Relaxed surfaces of Tl3TaTe4 (I-43m)

Miller indices refer to the conventional cell with roughly a = 8.4 Å. A slab's termination, or an adsorbate's site, needn't be the most stable one. Unless it was free, the lattice is the bulk crystal's, which may come from another functional.

A (110) slab (2 Ta, 8 Te and 6 Tl atoms), relaxed in r2SCAN:
16
Lattice="7.2794 0 0 -2.4265 6.8631 0 0 0 26.7873" pbc="T T F"
Tl 4.524 1.296 8.006
Te 1.48 2.23 8.294
Te 5.013 3.445 10.324
Ta 2.398 3.519 10.365
Tl 0.268 0.044 10.498
Te 1.608 6 10.517
Te 1.609 2.285 12.535
Tl 4.924 1.761 13.271
Tl 0.071 5.193 13.516
Te 4.035 5.716 14.252
Te -0.819 2.568 16.27
Tl 2.694 3.476 16.289
Ta -0.028 0.087 16.423
Te 2.586 0.013 16.463
Te 3.907 5.662 18.494
Tl -0.329 4.727 18.781

A (110) slab with H added as an adsorbate (1 H, 2 Ta, 8 Te and 6 Tl atoms, net moment 1 μB), relaxed in r2SCAN with the first 9 atoms held:
17
Lattice="7.2794 0 0 -2.4265 6.8631 0 0 0 26.7873" pbc="T T F"
Tl 4.524 1.296 6.756
Te 1.48 2.23 7.044
Te 5.013 3.445 9.074
Ta 2.398 3.519 9.115
Tl 0.268 0.044 9.248
Te 1.608 6 9.267
Te 1.609 2.285 11.285
Tl 4.924 1.761 12.021
Tl 0.071 5.193 12.266
Te 4.144 5.854 13.038
Te 6.208 2.613 14.995
Tl 2.901 3.718 15.105
Te 0.341 6.835 15.124
Ta 0.118 0.233 15.241
H 1.025 1.742 15.614
Te 4.111 5.801 17.333
Tl -0.163 4.669 17.414

A (110) slab with H added as an adsorbate (1 H, 2 Ta, 8 Te and 6 Tl atoms), relaxed in r2SCAN with the first 9 atoms held:
17
Lattice="7.2794 0 0 -2.4265 6.8631 0 0 0 26.7873" pbc="T T F"
Tl 4.524 1.296 6.756
Te 1.48 2.23 7.044
Te 5.013 3.445 9.074
Ta 2.398 3.519 9.115
Tl 0.268 0.044 9.248
Te 1.608 6 9.267
Te 1.609 2.285 11.285
Tl 4.924 1.761 12.021
Tl 0.071 5.193 12.266
Te 4.03 5.639 12.954
Te -0.617 2.615 14.987
Tl 2.706 3.393 14.991
Te 2.563 0.04 15.216
Ta 4.727 6.859 15.168
H 5.424 0.563 15.355
Te 3.937 5.484 17.254
Tl -0.259 4.768 17.533

A (110) slab with H added as an adsorbate (1 H, 2 Ta, 8 Te and 6 Tl atoms, net moment 1 μB), relaxed in r2SCAN with the first 9 atoms held:
17
Lattice="7.2794 0 0 -2.4265 6.8631 0 0 0 26.7873" pbc="T T F"
Tl 4.524 1.296 6.756
Te 1.48 2.23 7.044
Te 5.013 3.445 9.074
Ta 2.398 3.519 9.115
Tl 0.268 0.044 9.248
Te 1.608 6 9.267
Te 1.609 2.285 11.285
Tl 4.924 1.761 12.021
Tl 0.071 5.193 12.266
Te 4.058 5.609 13.065
H -0.223 3.37 13.966
Ta 0.092 0.001 15.202
Te 0.292 6.846 15.23
Te 6.376 2.469 15.281
Tl 2.775 3.593 15.283
Te 4.048 5.712 17.394
Tl -0.178 4.869 17.686

A (110) slab with H added as an adsorbate (1 H, 2 Ta, 8 Te and 6 Tl atoms, net moment 1 μB), relaxed in r2SCAN with the first 9 atoms held:
17
Lattice="7.2794 0 0 -2.4265 6.8631 0 0 0 26.7873" pbc="T T F"
Tl 4.524 1.296 6.756
Te 1.48 2.23 7.044
Te 5.013 3.445 9.074
Ta 2.398 3.519 9.115
Tl 0.268 0.044 9.248
Te 1.608 6 9.267
Te 1.609 2.285 11.285
Tl 4.924 1.761 12.021
Tl 0.071 5.193 12.266
Te 4.066 5.759 12.995
Te -0.774 2.641 15.097
Tl 2.783 3.603 15.082
Ta 0.06 0.126 15.172
Te 2.682 0.083 15.178
H -0.291 3.44 16.635
Te 4.028 5.752 17.29
Tl -0.12 5.353 17.895

A (110) slab with CO added as an adsorbate (1 C, 1 O, 2 Ta, 8 Te and 6 Tl atoms), relaxed in r2SCAN with the first 9 atoms held:
18
Lattice="7.2794 0 0 -2.4265 6.8631 0 0 0 26.7873" pbc="T T F"
Tl 4.524 1.296 6.756
Te 1.48 2.23 7.044
Te 5.013 3.445 9.074
Ta 2.398 3.519 9.115
Tl 0.268 0.044 9.248
Te 1.608 6 9.267
Te 1.609 2.285 11.285
Tl 4.924 1.761 12.021
Tl 0.071 5.193 12.266
Te 4.087 5.779 12.987
Te -0.871 2.569 14.941
Tl 2.803 3.499 14.873
Te 0.259 6.8 15.143
Ta 0.041 0.088 15.286
C 0.643 1.11 17.089
Te 3.893 5.419 17.207
Tl -0.242 4.593 17.456
O 0.975 1.65 18.046

A (110) slab with CO added as an adsorbate (1 C, 1 O, 2 Ta, 8 Te and 6 Tl atoms), relaxed in r2SCAN with the first 9 atoms held:
18
Lattice="7.2794 0 0 -2.4265 6.8631 0 0 0 26.7873" pbc="T T F"
Tl 4.524 1.296 6.756
Te 1.48 2.23 7.044
Te 5.013 3.445 9.074
Ta 2.398 3.519 9.115
Tl 0.268 0.044 9.248
Te 1.608 6 9.267
Te 1.609 2.285 11.285
Tl 4.924 1.761 12.021
Tl 0.071 5.193 12.266
Te 3.859 5.762 13.151
Te -0.567 2.621 14.777
Tl 2.841 3.158 14.842
Te -0.041 6.745 15.436
Ta 4.625 6.861 15.443
C 6.013 0.923 17.046
Te 3.839 4.983 17.246
Tl -0.34 4.365 17.525
O 5.482 1.452 17.917

A (110) slab with CO added as an adsorbate (1 C, 1 O, 2 Ta, 8 Te and 6 Tl atoms), relaxed in r2SCAN with the first 9 atoms held:
18
Lattice="7.2794 0 0 -2.4265 6.8631 0 0 0 26.7873" pbc="T T F"
Tl 4.524 1.296 6.756
Te 1.48 2.23 7.044
Te 5.013 3.445 9.074
Ta 2.398 3.519 9.115
Tl 0.268 0.044 9.248
Te 1.608 6 9.267
Te 1.609 2.285 11.285
Tl 4.924 1.761 12.021
Tl 0.071 5.193 12.266
Te 4.041 5.716 13.006
Te -0.815 2.569 15.039
Tl 2.689 3.48 15.048
Te 2.604 0.024 15.187
Ta -0.009 0.091 15.168
Te 3.941 5.67 17.249
Tl -0.295 4.732 17.559
C 4.845 2.138 18.637
O 3.821 1.67 18.706
